Relaxed structures: Fm-3m Pt(100) on Pa-3 CoS2(100)

4 cells of Pt(100) on 1 of CoS2(100), with [01-1] along [010]; the film is strained by −1.1% and −1.1% in the plane and +1.8% along its normal. The learned potential PET-MAD placed the film on the substrate, for up to three pairs of terminations. DFT then relaxed up to 6 Å on each side of the interface, with the rest of the substrate held and the rest of the film rigid, and the same atoms of each slab alone.

The interface (Co10Pt24S20), relaxed in r2SCAN+rVV10:
54
Lattice="5.5044 0 0 0 5.5044 0 0 0 38.4" pbc="T T F"
S 4.901 2.148 7.099
S 3.356 4.901 7.099
Co 0 0 7.702
Co 2.752 2.752 7.702
S 2.148 0.604 8.306
S 0.604 3.356 8.306
S 4.901 0.604 9.851
S 3.356 3.356 9.851
Co 2.752 0 10.455
Co 0 2.752 10.455
S 2.148 2.148 11.058
S 0.604 4.901 11.058
S 4.901 2.148 12.603
S 3.356 4.901 12.603
Co 0 0 13.207
Co 2.752 2.752 13.207
S 2.148 0.604 13.81
S 0.604 3.356 13.81
S 4.895 0.6 15.359
S 3.362 3.353 15.358
Co 5.495 2.735 15.972
Co 2.761 5.488 15.972
S 2.137 2.139 16.563
S 0.616 4.89 16.563
S 4.856 2.093 18.144
S 3.401 4.846 18.144
Co 2.701 2.71 18.68
Co 0.052 5.462 18.68
S 2.105 0.649 19.286
S 0.649 3.401 19.285
Pt 5.475 0.287 21.314
Pt 2.79 3.039 21.313
Pt 2.782 0.258 21.354
Pt 5.482 3.01 21.355
Pt 1.383 1.654 23.384
Pt 4.143 1.672 23.361
Pt 1.378 4.406 23.384
Pt 4.122 4.424 23.361
Pt 2.755 0.28 25.375
Pt 5.503 0.277 25.363
Pt 0.006 3.032 25.375
Pt 2.762 3.03 25.363
Pt 1.38 1.649 27.357
Pt 4.132 1.649 27.357
Pt 1.38 4.401 27.357
Pt 4.132 4.401 27.357
Pt 0.004 0.273 29.352
Pt 2.756 0.273 29.352
Pt 0.004 3.025 29.352
Pt 2.756 3.025 29.352
Pt 1.381 1.651 31.297
Pt 4.133 1.651 31.297
Pt 1.381 4.404 31.297
Pt 4.133 4.404 31.297

The strained slab of Fm-3m Pt(100) alone (Pt24), relaxed in r2SCAN+rVV10:
24
Lattice="5.5044 0 0 0 5.5044 0 0 0 23.04" pbc="T T F"
Pt 0.004 0.259 6.587
Pt 2.756 0.259 6.587
Pt 0.005 3.011 6.587
Pt 2.757 3.011 6.587
Pt 1.381 1.634 8.535
Pt 4.133 1.634 8.535
Pt 1.381 4.386 8.534
Pt 4.133 4.387 8.535
Pt 0.005 0.256 10.516
Pt 2.757 0.257 10.516
Pt 0.005 3.009 10.516
Pt 2.758 3.009 10.516
Pt 1.382 1.631 12.514
Pt 4.134 1.631 12.514
Pt 1.382 4.383 12.514
Pt 4.134 4.383 12.514
Pt 0.006 0.254 14.508
Pt 2.758 0.254 14.508
Pt 0.006 3.006 14.508
Pt 2.758 3.006 14.508
Pt 1.383 1.633 16.453
Pt 4.135 1.633 16.453
Pt 1.383 4.385 16.453
Pt 4.135 4.385 16.453
